Relaxed crystal structures

CsCuCl2 (Amm2), relaxed in r2SCAN+rVV10:
{"group": "Amm2", "cell": {"a": 13.409, "b": 5.786, "c": 5.854}, "sites": [["Cs", "4c", 0.1514, 0, 0.5], ["Cu", "4c", 0.4053, 0, 0.2455], ["Cl", "2a", 0, 0, -0.0004], ["Cl", "4c", 0.2942, 0, -0.0114], ["Cl", "2b", 0.5, 0, 0.5385]]}

CsAgCl2 (Amm2), relaxed in r2SCAN+rVV10:
{"group": "Amm2", "cell": {"a": 14.281, "b": 5.551, "c": 5.804}, "sites": [["Cs", "4c", 0.1448, 0, 0.5], ["Ag", "4c", 0.3986, 0, 0.2966], ["Cl", "2a", 0, 0, -0.0006], ["Cl", "4c", 0.2853, 0, -0.0102], ["Cl", "2b", 0.5, 0, 0.6337]]}

Cs3ZnCl5 (P2221), relaxed in r2SCAN+rVV10:
{"group": "P222_1", "cell": {"a": 16.593, "b": 5.844, "c": 5.845}, "sites": [["Zn", "2a", 0.0629, 0, 0], ["Cl", "2c", 0, 0.2388, 0.25], ["Cl", "4e", 0.1409, 0.7703, 0.2233], ["Cs", "4e", 0.2552, 0.2601, 0.2624], ["Cl", "4e", 0.3778, 0.7528, 0.2469], ["Cs", "2d", 0.5, 0.2505, 0.25]]}

CsZnCl3 (Pnma), relaxed in r2SCAN+rVV10:
{"group": "Pnma", "cell": {"a": 6.122, "b": 7.425, "c": 12.502}, "sites": [["Cs", "4c", 0.1807, 0.25, 0.1118], ["Zn", "4c", 0.9453, 0.25, 0.6805], ["Cl", "4c", 0.8168, 0.25, 0.8564], ["Cl", "8d", 0.1828, 0.0124, 0.3791]]}

CsCuCl2 (P1), relaxed in r2SCAN+rVV10:
{"group": "P1", "cell": {"a": 4.182, "b": 3.978, "c": 12.575, "alpha": 90.06, "beta": 89.21, "gamma": 89.22}, "sites": [["Cl", "1a", 0, 0, 0], ["Cu", "1a", 0.4993, 0.0474, 0.9203], ["Cu", "1a", 0.2147, 0.4843, 0.0574], ["Cl", "1a", 0.5536, 0.5331, 0.1879], ["Cs", "1a", 0.0444, 0.0315, 0.3346], ["Cl", "1a", 0.5377, 0.5323, 0.5021], ["Cs", "1a", 0.0311, 0.0328, 0.6593], ["Cl", "1a", 0.5275, 0.5342, 0.8175]]}

Cs3AgCl4 (P-4m2), relaxed in r2SCAN+rVV10:
{"group": "P-4m2", "cell": {"a": 4.099, "c": 30.472}, "sites": [["Cs", "2f", 0.5, 0.5, 0.0669], ["Cs", "2f", 0.5, 0.5, 0.2007], ["Cs", "2f", 0.5, 0.5, 0.3345], ["Ag", "2g", 0, 0.5, 0.4489], ["Cl", "1a", 0, 0, 0], ["Cl", "2e", 0, 0, 0.1338], ["Cl", "2e", 0, 0, 0.2676], ["Cl", "2e", 0, 0, 0.3975], ["Cl", "1c", 0.5, 0.5, 0.5]]}

Cs3Li2Cl5 (P-4m2), relaxed in r2SCAN+rVV10:
{"group": "P-4m2", "cell": {"a": 4.056, "c": 34.499}, "sites": [["Cs", "2f", 0.5, 0.5, 0.0595], ["Cs", "2f", 0.5, 0.5, 0.1785], ["Cs", "2f", 0.5, 0.5, 0.2974], ["Li", "2g", 0, 0.5, 0.3937], ["Li", "2g", 0, 0.5, 0.5357], ["Cl", "1a", 0, 0, 0], ["Cl", "2e", 0, 0, 0.119], ["Cl", "2e", 0, 0, 0.238], ["Cl", "2e", 0, 0, 0.3555], ["Cl", "2f", 0.5, 0.5, 0.4287], ["Cl", "1d", 0, 0, 0.5]]}

Cs3Li2Cl5 (P-4m2), relaxed in r2SCAN:
{"group": "P-4m2", "cell": {"a": 4.102, "c": 34.851}, "sites": [["Cs", "2f", 0.5, 0.5, 0.0597], ["Cs", "2f", 0.5, 0.5, 0.1792], ["Cs", "2f", 0.5, 0.5, 0.2985], ["Li", "2g", 0, 0.5, 0.3948], ["Li", "2g", 0, 0.5, 0.5354], ["Cl", "1a", 0, 0, 0], ["Cl", "2e", 0, 0, 0.1194], ["Cl", "2e", 0, 0, 0.2388], ["Cl", "2e", 0, 0, 0.3568], ["Cl", "2f", 0.5, 0.5, 0.4295], ["Cl", "1d", 0, 0, 0.5]]}
